Relaxed structures: V7Rh

In V7Rh, one Rh atom in 4 was replaced by Cu, Ir or Au. All runs used one cell of 32 atoms, in which the atoms and the lattice relaxed.

V7Rh (Im-3m), relaxed in r2SCAN+rVV10+SOC:
{"group": "Im-3m", "cell": {"a": 5.937}, "sites": [["Rh", "2a", 0, 0, 0], ["V", "6b", 0, 0, 0.5], ["V", "8c", 0.25, 0.25, 0.25]]}

Cu substituting for Rh in V7Rh (Im-3m), 1 in 4, relaxed in r2SCAN:
{"group": "Fm-3m", "cell": {"a": 11.891}, "sites": [["Cu", "4a", 0, 0, 0], ["Rh", "4b", 0, 0, 0.5], ["Rh", "8c", 0.25, 0.25, 0.25], ["V", "24d", 0, 0.25, 0.25], ["V", "24e", 0, 0, 0.2484], ["V", "32f", 0.125, 0.125, 0.375], ["V", "32f", 0.1257, 0.1257, 0.1257]]}

Cu substituting for Rh in V7Rh (Im-3m), 1 in 4, relaxed in PBEsol:
{"group": "Fm-3m", "cell": {"a": 11.806}, "sites": [["Cu", "4a", 0, 0, 0], ["Rh", "4b", 0, 0, 0.5], ["Rh", "8c", 0.25, 0.25, 0.25], ["V", "24d", 0, 0.25, 0.25], ["V", "24e", 0, 0, 0.2485], ["V", "32f", 0.125, 0.125, 0.375], ["V", "32f", 0.1254, 0.1254, 0.1254]]}

Cu substituting for Rh in V7Rh (Im-3m), 1 in 4, relaxed in r2SCAN+rVV10+SOC:
{"group": "Fm-3m", "cell": {"a": 11.859}, "sites": [["Cu", "4a", 0, 0, 0], ["Rh", "4b", 0, 0, 0.5], ["Rh", "8c", 0.25, 0.25, 0.25], ["V", "24d", 0, 0.25, 0.25], ["V", "24e", 0, 0, 0.2484], ["V", "32f", 0.125, 0.125, 0.375], ["V", "32f", 0.1256, 0.1256, 0.1256]]}

Ir substituting for Rh in V7Rh (Im-3m), 1 in 4, relaxed in r2SCAN:
{"group": "Fm-3m", "cell": {"a": 11.908}, "sites": [["Ir", "4a", 0, 0, 0], ["Rh", "4b", 0, 0, 0.5], ["Rh", "8c", 0.25, 0.25, 0.25], ["V", "24d", 0, 0.25, 0.25], ["V", "24e", 0, 0, 0.25], ["V", "32f", 0.1249, 0.1249, 0.1249], ["V", "32f", 0.125, 0.125, 0.375]]}

Ir substituting for Rh in V7Rh (Im-3m), 1 in 4, relaxed in PBEsol:
{"group": "Fm-3m", "cell": {"a": 11.825}, "sites": [["Ir", "4a", 0, 0, 0], ["Rh", "4b", 0, 0, 0.5], ["Rh", "8c", 0.25, 0.25, 0.25], ["V", "24d", 0, 0.25, 0.25], ["V", "24e", 0, 0, 0.25], ["V", "32f", 0.125, 0.125, 0.125], ["V", "32f", 0.125, 0.125, 0.375]]}

Ir substituting for Rh in V7Rh (Im-3m), 1 in 4, relaxed in r2SCAN+rVV10+SOC:
{"group": "Fm-3m", "cell": {"a": 11.877}, "sites": [["Ir", "4a", 0, 0, 0], ["Rh", "4b", 0, 0, 0.5], ["Rh", "8c", 0.25, 0.25, 0.25], ["V", "24d", 0, 0.25, 0.25], ["V", "24e", 0, 0, 0.2499], ["V", "32f", 0.1249, 0.1249, 0.1249], ["V", "32f", 0.125, 0.125, 0.375]]}

Au substituting for Rh in V7Rh (Im-3m), 1 in 4, relaxed in r2SCAN:
{"group": "Fm-3m", "cell": {"a": 11.939}, "sites": [["Au", "4a", 0, 0, 0], ["Rh", "4b", 0, 0, 0.5], ["Rh", "8c", 0.25, 0.25, 0.25], ["V", "24d", 0, 0.25, 0.25], ["V", "24e", 0, 0, 0.25], ["V", "32f", 0.1241, 0.1241, 0.3759], ["V", "32f", 0.1284, 0.1284, 0.1284]]}

Au substituting for Rh in V7Rh (Im-3m), 1 in 4, relaxed in PBEsol:
{"group": "Fm-3m", "cell": {"a": 11.856}, "sites": [["Au", "4a", 0, 0, 0], ["Rh", "4b", 0, 0, 0.5], ["Rh", "8c", 0.25, 0.25, 0.25], ["V", "24d", 0, 0.25, 0.25], ["V", "24e", 0, 0, 0.25], ["V", "32f", 0.1243, 0.1243, 0.3757], ["V", "32f", 0.1282, 0.1282, 0.1282]]}

Au substituting for Rh in V7Rh (Im-3m), 1 in 4, relaxed in r2SCAN+rVV10+SOC:
{"group": "Fm-3m", "cell": {"a": 11.904}, "sites": [["Au", "4a", 0, 0, 0], ["Rh", "4b", 0, 0, 0.5], ["Rh", "8c", 0.25, 0.25, 0.25], ["V", "24d", 0, 0.25, 0.25], ["V", "24e", 0, 0, 0.2499], ["V", "32f", 0.1242, 0.1242, 0.3758], ["V", "32f", 0.1283, 0.1283, 0.1283]]}
